Relaxed structures from a DFT study of the reaction In(CH3)3(g) → In(CH3)2* + CH3* (dissociative adsorption; the two halves go to the two atoms of one dimer) at whichever two nearby dimer atoms give the lowest path (bare Si and bare Si) on clean Si(001)-2×1

They can include metastable forms, forms that only their symmetry keeps from distorting, and reference structures, such as a clean host or a free molecule. Many lattices were held, and may come from another functional. Learned potentials proposed many of the starting structures, and made any amorphous part.

A slab (3 C, 41 H, 1 In and 112 Si atoms), relaxed in r2SCAN+rVV10 with the first 64 atoms held:
157
Lattice="15.3748 0 0 0 15.3748 0 0 0 27.5" pbc="T T F"
H 1.922 0.789 6
H 5.766 0.789 6
H 9.609 0.789 6
H 13.453 0.789 6
H 1.922 3.055 6
H 5.766 3.055 6
H 9.609 3.055 6
H 13.453 3.055 6
H 1.922 4.633 6
H 5.766 4.633 6
H 9.609 4.633 6
H 13.453 4.633 6
H 1.922 6.899 6
H 5.766 6.899 6
H 9.609 6.899 6
H 13.453 6.899 6
H 1.922 8.476 6
H 5.766 8.476 6
H 9.609 8.476 6
H 13.453 8.476 6
H 1.922 10.742 6
H 5.766 10.742 6
H 9.609 10.742 6
H 13.453 10.742 6
H 1.922 12.32 6
H 5.766 12.32 6
H 9.609 12.32 6
H 13.453 12.32 6
H 1.922 14.586 6
H 5.766 14.586 6
H 9.609 14.586 6
H 13.453 14.586 6
Si 1.922 1.922 6.968
Si 5.766 1.922 6.968
Si 9.609 1.922 6.968
Si 13.453 1.922 6.968
Si 1.922 5.766 6.968
Si 5.766 5.766 6.968
Si 9.609 5.766 6.968
Si 13.453 5.766 6.968
Si 1.922 9.609 6.968
Si 5.766 9.609 6.968
Si 9.609 9.609 6.968
Si 13.453 9.609 6.968
Si 1.922 13.453 6.968
Si 5.766 13.453 6.968
Si 9.609 13.453 6.968
Si 13.453 13.453 6.968
Si 0 1.922 8.327
Si 3.844 1.922 8.327
Si 7.687 1.922 8.327
Si 11.531 1.922 8.327
Si 0 5.766 8.327
Si 3.844 5.766 8.327
Si 7.687 5.766 8.327
Si 11.531 5.766 8.327
Si 0 9.609 8.327
Si 3.844 9.609 8.327
Si 7.687 9.609 8.327
Si 11.531 9.609 8.327
Si 0 13.453 8.327
Si 3.844 13.453 8.327
Si 7.687 13.453 8.327
Si 11.531 13.453 8.327
Si 3.861 0 9.688
Si 7.622 0 9.68
Si 11.542 0 9.684
Si 15.309 0 9.679
Si 3.912 3.844 9.684
Si 7.67 3.842 9.687
Si 11.582 3.843 9.684
Si 15.357 3.843 9.683
Si 3.867 7.687 9.684
Si 7.627 7.687 9.674
Si 11.555 7.687 9.673
Si 15.311 7.687 9.675
Si 3.912 11.53 9.684
Si 7.671 11.533 9.688
Si 11.583 11.531 9.684
Si 15.358 11.532 9.684
Si 1.888 0 10.938
Si 9.573 -0.001 10.94
Si 1.954 3.842 10.936
Si 1.893 7.687 10.927
Si 9.585 7.687 10.916
Si 1.956 11.533 10.938
Si 9.628 3.846 10.954
Si 9.629 11.53 10.954
Si 5.739 -0.001 11.146
Si 13.423 0 11.134
Si 13.476 3.839 11.129
Si 5.747 7.687 11.139
Si 13.431 7.687 11.129
Si 13.477 11.535 11.13
Si 5.797 3.846 11.15
Si 5.796 11.527 11.151
Si 9.641 5.781 12.246
Si 9.643 9.593 12.245
Si 1.92 1.923 12.265
Si 9.606 1.917 12.271
Si 1.923 5.769 12.254
Si 1.925 9.605 12.255
Si 1.922 13.453 12.267
Si 9.608 13.458 12.274
Si 13.451 1.919 12.539
Si 13.435 5.758 12.525
Si 13.436 9.616 12.526
Si 13.453 13.455 12.54
Si 5.772 1.921 12.558
Si 5.776 5.778 12.559
Si 5.775 9.596 12.559
Si 5.773 13.452 12.558
Si 0.099 1.815 13.797
Si 7.798 1.802 13.818
Si 3.736 2.027 13.799
Si 11.43 2.017 13.797
Si 3.728 5.672 13.805
Si 11.411 5.745 13.764
Si 7.835 5.837 13.783
Si 0.088 5.86 13.761
Si 0.089 9.514 13.763
Si 7.836 9.537 13.781
Si 11.412 9.628 13.764
Si 3.729 9.704 13.808
Si 3.738 13.348 13.803
Si 11.433 13.355 13.801
Si 0.101 13.559 13.798
Si 7.799 13.571 13.82
Si 2.847 0 14.536
Si 10.543 -0.002 14.546
Si 0.979 3.846 14.528
Si 8.727 3.816 14.519
Si 0.981 11.528 14.529
Si 8.728 11.557 14.519
Si 2.822 7.688 14.569
Si 11.012 7.686 15.043
Si 8.58 7.688 15.09
Si 3.204 3.847 15.249
Si 10.937 3.878 15.18
Si 0.55 7.686 15.219
Si 10.939 11.493 15.183
Si 0.622 0 15.255
Si 8.318 0 15.283
Si 3.206 11.528 15.255
H 13.665 5.035 16.718
H 6.715 7.71 16.743
C 7.806 7.695 16.807
H 13.662 10.309 16.8
In 12.938 7.671 16.894
H 8.107 6.804 17.365
H 8.131 8.578 17.365
C 13.522 5.699 17.574
C 13.517 9.621 17.637
H 14.448 5.761 18.149
H 12.728 5.278 18.196
H 14.442 9.541 18.211
H 12.721 10.023 18.268

A slab (3 C, 41 H, 1 In and 112 Si atoms), relaxed in r2SCAN+rVV10 with the first 64 atoms held:
157
Lattice="15.3748 0 0 0 15.3748 0 0 0 27.5" pbc="T T F"
H 1.922 0.789 6
H 5.766 0.789 6
H 9.609 0.789 6
H 13.453 0.789 6
H 1.922 3.055 6
H 5.766 3.055 6
H 9.609 3.055 6
H 13.453 3.055 6
H 1.922 4.633 6
H 5.766 4.633 6
H 9.609 4.633 6
H 13.453 4.633 6
H 1.922 6.899 6
H 5.766 6.899 6
H 9.609 6.899 6
H 13.453 6.899 6
H 1.922 8.476 6
H 5.766 8.476 6
H 9.609 8.476 6
H 13.453 8.476 6
H 1.922 10.742 6
H 5.766 10.742 6
H 9.609 10.742 6
H 13.453 10.742 6
H 1.922 12.32 6
H 5.766 12.32 6
H 9.609 12.32 6
H 13.453 12.32 6
H 1.922 14.586 6
H 5.766 14.586 6
H 9.609 14.586 6
H 13.453 14.586 6
Si 1.922 1.922 6.968
Si 5.766 1.922 6.968
Si 9.609 1.922 6.968
Si 13.453 1.922 6.968
Si 1.922 5.766 6.968
Si 5.766 5.766 6.968
Si 9.609 5.766 6.968
Si 13.453 5.766 6.968
Si 1.922 9.609 6.968
Si 5.766 9.609 6.968
Si 9.609 9.609 6.968
Si 13.453 9.609 6.968
Si 1.922 13.453 6.968
Si 5.766 13.453 6.968
Si 9.609 13.453 6.968
Si 13.453 13.453 6.968
Si 0 1.922 8.327
Si 3.844 1.922 8.327
Si 7.687 1.922 8.327
Si 11.531 1.922 8.327
Si 0 5.766 8.327
Si 3.844 5.766 8.327
Si 7.687 5.766 8.327
Si 11.531 5.766 8.327
Si 0 9.609 8.327
Si 3.844 9.609 8.327
Si 7.687 9.609 8.327
Si 11.531 9.609 8.327
Si 0 13.453 8.327
Si 3.844 13.453 8.327
Si 7.687 13.453 8.327
Si 11.531 13.453 8.327
Si 3.861 0 9.687
Si 7.623 0 9.68
Si 11.542 0 9.684
Si 15.309 0 9.679
Si 3.912 3.844 9.683
Si 7.672 3.842 9.687
Si 11.583 3.844 9.685
Si 15.357 3.843 9.684
Si 3.866 7.687 9.684
Si 7.627 7.687 9.674
Si 11.555 7.687 9.674
Si 15.311 7.687 9.675
Si 3.91 11.531 9.684
Si 7.67 11.533 9.687
Si 11.583 11.532 9.684
Si 15.357 11.532 9.684
Si 9.574 0.002 10.94
Si 1.955 3.841 10.936
Si 1.893 7.686 10.928
Si 9.585 7.687 10.916
Si 1.954 11.532 10.938
Si 1.888 15.373 10.937
Si 9.63 3.848 10.956
Si 9.629 11.531 10.953
Si 5.74 -0.001 11.145
Si 13.423 0 11.135
Si 5.798 3.845 11.148
Si 13.476 3.841 11.132
Si 5.747 7.686 11.138
Si 13.431 7.687 11.13
Si 5.795 11.528 11.148
Si 13.477 11.535 11.132
Si 9.644 5.783 12.25
Si 9.641 9.595 12.243
Si 1.922 1.921 12.262
Si 9.607 1.918 12.273
Si 1.924 5.767 12.255
Si 1.924 9.604 12.255
Si 1.922 13.452 12.267
Si 9.607 13.46 12.273
Si 13.452 1.919 12.54
Si 13.437 5.76 12.529
Si 13.438 9.615 12.528
Si 13.453 13.455 12.541
Si 5.774 1.921 12.556
Si 5.777 5.776 12.556
Si 5.772 9.597 12.555
Si 5.772 13.452 12.556
Si 0.102 1.812 13.794
Si 7.798 1.805 13.82
Si 3.738 2.023 13.796
Si 11.431 2.019 13.8
Si 3.733 5.667 13.803
Si 11.414 5.746 13.772
Si 7.834 5.837 13.782
Si 0.091 5.86 13.766
Si 0.092 9.51 13.767
Si 7.831 9.541 13.775
Si 11.41 9.632 13.761
Si 3.73 9.703 13.805
Si 3.739 13.344 13.802
Si 11.432 13.359 13.8
Si 0.102 13.557 13.799
Si 7.797 13.574 13.817
Si 10.54 0.001 14.547
Si 0.981 3.843 14.525
Si 8.729 3.819 14.522
Si 0.981 11.526 14.532
Si 8.723 11.559 14.515
Si 2.851 15.372 14.535
Si 2.829 7.684 14.56
Si 10.998 7.694 15.04
Si 8.568 7.692 15.086
Si 3.206 3.842 15.244
Si 10.94 3.878 15.187
Si 0.565 7.685 15.224
Si 10.932 11.496 15.179
Si 0.625 -0.001 15.255
Si 8.314 0.001 15.286
Si 3.208 11.525 15.256
H 13.767 10.313 16.531
H 6.707 7.709 16.743
C 7.799 7.704 16.804
In 12.839 7.769 16.955
H 8.11 6.821 17.368
H 8.116 8.594 17.355
C 13.569 9.751 17.447
H 14.346 5.602 17.625
H 12.633 5.136 17.758
C 13.358 5.923 17.963
H 14.488 9.669 18.031
H 12.813 10.298 18.017
H 13.407 6.111 19.039

A slab (3 C, 41 H, 1 In and 112 Si atoms), relaxed in r2SCAN+rVV10 with the first 64 atoms held:
157
Lattice="15.3748 0 0 0 15.3748 0 0 0 27.5" pbc="T T F"
H 1.922 0.789 6
H 5.766 0.789 6
H 9.609 0.789 6
H 13.453 0.789 6
H 1.922 3.055 6
H 5.766 3.055 6
H 9.609 3.055 6
H 13.453 3.055 6
H 1.922 4.633 6
H 5.766 4.633 6
H 9.609 4.633 6
H 13.453 4.633 6
H 1.922 6.899 6
H 5.766 6.899 6
H 9.609 6.899 6
H 13.453 6.899 6
H 1.922 8.476 6
H 5.766 8.476 6
H 9.609 8.476 6
H 13.453 8.476 6
H 1.922 10.742 6
H 5.766 10.742 6
H 9.609 10.742 6
H 13.453 10.742 6
H 1.922 12.32 6
H 5.766 12.32 6
H 9.609 12.32 6
H 13.453 12.32 6
H 1.922 14.586 6
H 5.766 14.586 6
H 9.609 14.586 6
H 13.453 14.586 6
Si 1.922 1.922 6.968
Si 5.766 1.922 6.968
Si 9.609 1.922 6.968
Si 13.453 1.922 6.968
Si 1.922 5.766 6.968
Si 5.766 5.766 6.968
Si 9.609 5.766 6.968
Si 13.453 5.766 6.968
Si 1.922 9.609 6.968
Si 5.766 9.609 6.968
Si 9.609 9.609 6.968
Si 13.453 9.609 6.968
Si 1.922 13.453 6.968
Si 5.766 13.453 6.968
Si 9.609 13.453 6.968
Si 13.453 13.453 6.968
Si 0 1.922 8.327
Si 3.844 1.922 8.327
Si 7.687 1.922 8.327
Si 11.531 1.922 8.327
Si 0 5.766 8.327
Si 3.844 5.766 8.327
Si 7.687 5.766 8.327
Si 11.531 5.766 8.327
Si 0 9.609 8.327
Si 3.844 9.609 8.327
Si 7.687 9.609 8.327
Si 11.531 9.609 8.327
Si 0 13.453 8.327
Si 3.844 13.453 8.327
Si 7.687 13.453 8.327
Si 11.531 13.453 8.327
Si 3.861 0 9.689
Si 7.623 0 9.681
Si 11.542 0 9.684
Si 15.31 0 9.679
Si 3.912 3.844 9.684
Si 7.67 3.842 9.687
Si 11.583 3.843 9.683
Si 15.358 3.843 9.683
Si 3.868 7.687 9.684
Si 7.627 7.687 9.674
Si 11.555 7.687 9.673
Si 15.312 7.688 9.675
Si 3.913 11.53 9.683
Si 7.671 11.533 9.688
Si 11.582 11.531 9.684
Si 15.358 11.532 9.683
Si 1.888 0 10.939
Si 9.574 0 10.941
Si 1.956 3.842 10.936
Si 1.895 7.688 10.927
Si 9.586 7.687 10.916
Si 1.956 11.533 10.935
Si 9.629 3.845 10.953
Si 9.629 11.529 10.955
Si 5.74 -0.001 11.147
Si 13.423 0 11.134
Si 13.477 3.841 11.128
Si 5.747 7.687 11.14
Si 13.431 7.687 11.128
Si 13.477 11.534 11.128
Si 5.796 3.845 11.151
Si 5.797 11.528 11.151
Si 9.644 5.78 12.244
Si 9.643 9.593 12.247
Si 1.922 1.924 12.266
Si 9.608 1.917 12.273
Si 1.926 5.769 12.253
Si 1.928 9.607 12.252
Si 1.923 13.452 12.265
Si 9.609 13.458 12.274
Si 13.453 1.921 12.538
Si 13.437 5.758 12.525
Si 13.436 9.617 12.525
Si 13.453 13.454 12.537
Si 5.773 1.922 12.561
Si 5.776 5.777 12.559
Si 5.776 9.597 12.56
Si 5.774 13.453 12.56
Si 0.101 1.816 13.796
Si 7.8 1.804 13.82
Si 3.737 2.028 13.802
Si 11.434 2.023 13.799
Si 3.729 5.672 13.807
Si 11.413 5.744 13.763
Si 7.837 5.835 13.78
Si 0.091 5.86 13.758
Si 0.092 9.516 13.757
Si 7.836 9.537 13.784
Si 11.413 9.629 13.765
Si 3.73 9.707 13.808
Si 3.738 13.349 13.802
Si 11.435 13.354 13.799
Si 0.101 13.558 13.795
Si 7.8 13.569 13.821
Si 2.843 0.001 14.533
Si 10.555 0.001 14.547
Si 0.981 3.846 14.529
Si 8.733 3.817 14.519
Si 0.983 11.529 14.529
Si 8.73 11.556 14.52
Si 2.825 7.69 14.567
Si 11.011 7.685 15.04
Si 8.581 7.684 15.089
Si 10.943 3.881 15.188
Si 0.553 7.689 15.211
Si 10.942 11.494 15.184
Si 0.618 0 15.252
Si 8.33 0 15.279
Si 3.206 3.847 15.254
Si 3.209 11.53 15.256
H 13.765 5.088 16.674
H 6.72 7.673 16.746
C 7.812 7.677 16.807
H 13.663 10.308 16.785
In 12.931 7.68 16.895
H 8.131 6.79 17.361
H 8.124 8.563 17.367
C 13.558 5.711 17.548
C 13.486 9.641 17.632
H 12.761 5.231 18.122
H 14.46 5.792 18.157
H 14.394 9.57 18.235
H 12.675 10.063 18.229
